Relaxed structures: Fm-3m TbTe(100) on Fm-3m TiN(100)

5 cells of TbTe(100) on 10 of TiN(100), with [031] along [01-2]; the film is strained by −2.6% and −2.6% in the plane and +0.6% along its normal. The learned potential PET-MAD placed the film on the substrate, for up to three pairs of terminations. DFT then relaxed up to 6 Å on each side of the interface, with the rest of the substrate held and the rest of the film rigid, and the same atoms of each slab alone.

The interface (60 N, 20 Tb, 20 Te and 60 Ti atoms), relaxed in r2SCAN+rVV10:
160
Lattice="2.9929 8.9787 0 -8.9787 2.9929 0 0 0 38.4" pbc="T T F"
N -8.977 2.992 7.271
N -5.984 2.992 7.271
N -2.991 2.992 7.271
N 0.001 2.992 7.271
N -5.984 5.985 7.271
N -2.991 5.985 7.271
N 0.001 5.985 7.271
N -5.984 8.978 7.271
N -2.991 8.978 7.271
N 0.001 8.978 7.271
Ti -1.496 1.494 7.454
Ti -7.482 4.487 7.454
Ti -4.489 4.487 7.454
Ti -1.496 4.487 7.454
Ti 1.497 4.487 7.454
Ti -4.489 7.48 7.454
Ti -1.496 7.48 7.454
Ti 1.497 7.48 7.454
Ti -4.489 10.473 7.454
Ti -1.496 10.473 7.454
N -1.497 1.495 9.435
N -7.482 4.488 9.435
N -4.49 4.488 9.435
N -1.497 4.488 9.435
N 1.496 4.488 9.435
N -4.49 7.48 9.435
N -1.497 7.481 9.435
N 1.496 7.481 9.435
N -4.49 10.473 9.435
N -1.497 10.473 9.435
Ti -5.988 2.991 9.455
Ti -2.995 2.991 9.455
Ti -0.002 2.991 9.455
Ti -5.988 5.984 9.455
Ti -2.995 5.984 9.455
Ti -0.002 5.984 9.455
Ti -5.988 8.977 9.455
Ti -2.995 8.977 9.455
Ti -0.002 8.977 9.455
Ti 2.991 8.977 9.455
Ti -1.499 1.496 11.535
Ti -7.485 4.489 11.535
Ti -4.492 4.489 11.535
Ti -1.499 4.489 11.535
Ti 1.494 4.489 11.535
Ti -4.492 7.482 11.535
Ti -1.499 7.482 11.535
Ti 1.494 7.482 11.535
Ti -4.492 10.475 11.535
Ti -1.499 10.475 11.535
N -5.986 2.992 11.565
N -2.993 2.992 11.565
N 0 2.992 11.565
N -5.986 5.984 11.565
N -2.993 5.984 11.565
N 0 5.984 11.565
N -5.986 8.977 11.565
N -2.993 8.977 11.565
N 0 8.977 11.565
N 2.992 8.977 11.565
N -1.498 1.496 13.629
N -7.486 4.487 13.642
N -4.491 4.489 13.629
N -1.499 4.491 13.641
N -4.49 7.479 13.642
N -1.498 7.481 13.629
N 1.497 7.483 13.642
N -4.492 10.474 13.629
N -1.498 10.474 13.612
Ti -5.983 2.99 13.68
Ti -2.997 2.988 13.68
Ti -0.003 2.998 13.701
N 1.495 4.488 13.668
Ti -5.993 5.984 13.701
Ti -2.995 5.985 13.69
Ti 0.004 5.986 13.702
Ti -5.986 8.972 13.702
Ti -2.992 8.982 13.68
Ti -0.006 8.98 13.68
Ti 2.991 8.978 13.69
Ti -1.476 1.495 15.737
Ti -4.491 4.511 15.737
Ti -1.5 7.459 15.737
Ti -4.514 10.475 15.737
Ti -1.499 10.475 15.699
N -5.993 2.995 15.771
N -2.992 2.997 15.771
N 0.003 2.999 15.802
Ti -7.483 4.504 15.758
Ti -1.483 4.488 15.758
Ti 1.495 4.489 15.822
N -5.994 5.99 15.802
N -2.995 5.985 15.787
N 0.004 5.98 15.802
Ti -4.507 7.483 15.758
Ti 1.493 7.466 15.758
N -5.993 8.972 15.802
N -2.998 8.973 15.771
N 0.003 8.975 15.771
N 2.991 8.978 15.787
Ti -5.983 2.972 17.744
Ti -3.015 2.987 17.744
Ti -2.975 8.983 17.744
Ti -0.007 8.998 17.744
Ti -0.035 2.978 17.829
Ti -5.974 5.952 17.829
Ti -2.995 5.985 17.782
Ti -0.016 6.018 17.829
Ti -5.955 8.992 17.829
Ti 2.991 8.978 17.782
N -1.498 10.475 17.809
N -1.518 1.495 17.862
N -7.476 4.471 17.914
N -4.49 4.47 17.862
N -1.517 4.48 17.913
N -4.473 7.49 17.914
N -1.5 7.501 17.861
N 1.486 7.5 17.913
N -4.472 10.476 17.862
N 1.494 4.489 18.16
Te -0.331 2.072 20.816
Te -5.069 5.661 20.816
Te -0.927 6.311 20.816
Te -5.666 9.901 20.816
Tb 1.492 4.49 20.858
Te -1.502 10.476 20.851
Tb -6.882 3.277 21.513
Tb -2.714 3.883 21.513
Tb -3.282 8.088 21.513
Tb 0.885 8.695 21.513
Tb -0.324 2.062 23.89
Tb -5.061 5.668 23.89
Tb -0.937 6.304 23.89
Tb -5.674 9.91 23.89
Tb -1.502 10.476 23.904
Te 1.491 4.49 24.18
Te -6.877 3.316 24.551
Te -2.676 3.879 24.551
Te -3.321 8.094 24.551
Te 0.88 8.657 24.551
Te -4.495 1.497 27.162
Te -0.305 2.096 27.162
Te -5.094 5.688 27.162
Te -0.904 6.286 27.162
Te -5.692 9.878 27.162
Tb -6.888 3.289 27.911
Tb -2.698 3.888 27.911
Tb 1.492 4.487 27.911
Tb -3.297 8.078 27.911
Tb 0.893 8.677 27.911
Tb -4.496 1.498 30.195
Tb -0.306 2.096 30.195
Tb -5.094 5.688 30.195
Tb -0.904 6.286 30.195
Tb -5.693 9.878 30.195
Te -6.89 3.295 31.018
Te -2.7 3.893 31.018
Te 1.49 4.492 31.018
Te -3.298 8.084 31.018
Te 0.892 8.682 31.018

The strained slab of Fm-3m TbTe(100) alone (20 Tb and 20 Te atoms), relaxed in r2SCAN+rVV10:
40
Lattice="2.9929 8.9787 0 -8.9787 2.9929 0 0 0 24" pbc="T T F"
Te -0.309 2.096 6.862
Te -5.097 5.687 6.861
Te -0.907 6.286 6.862
Te -5.696 9.878 6.862
Te -1.506 10.476 6.863
Tb -6.893 3.294 7.625
Tb -2.704 3.893 7.625
Tb 1.488 4.49 7.625
Tb -3.302 8.082 7.625
Tb 0.889 8.681 7.624
Tb -0.308 2.097 9.986
Tb -5.098 5.689 9.984
Tb -0.908 6.286 9.986
Tb -5.696 9.878 9.986
Tb -1.506 10.477 9.986
Te -6.894 3.294 10.666
Te -2.704 3.893 10.666
Te 1.487 4.491 10.666
Te -3.302 8.082 10.665
Te 0.888 8.681 10.665
Te -4.503 1.503 13.294
Te -0.313 2.102 13.294
Te -5.101 5.693 13.294
Te -0.911 6.292 13.294
Te -5.7 9.883 13.294
Tb -6.896 3.295 14.043
Tb -2.706 3.893 14.043
Tb 1.484 4.492 14.043
Tb -3.305 8.084 14.043
Tb 0.885 8.682 14.043
Tb -4.504 1.503 16.327
Tb -0.313 2.102 16.327
Tb -5.102 5.693 16.327
Tb -0.912 6.292 16.327
Tb -5.701 9.883 16.327
Te -6.898 3.3 17.15
Te -2.708 3.899 17.15
Te 1.483 4.497 17.15
Te -3.306 8.089 17.15
Te 0.884 8.688 17.15
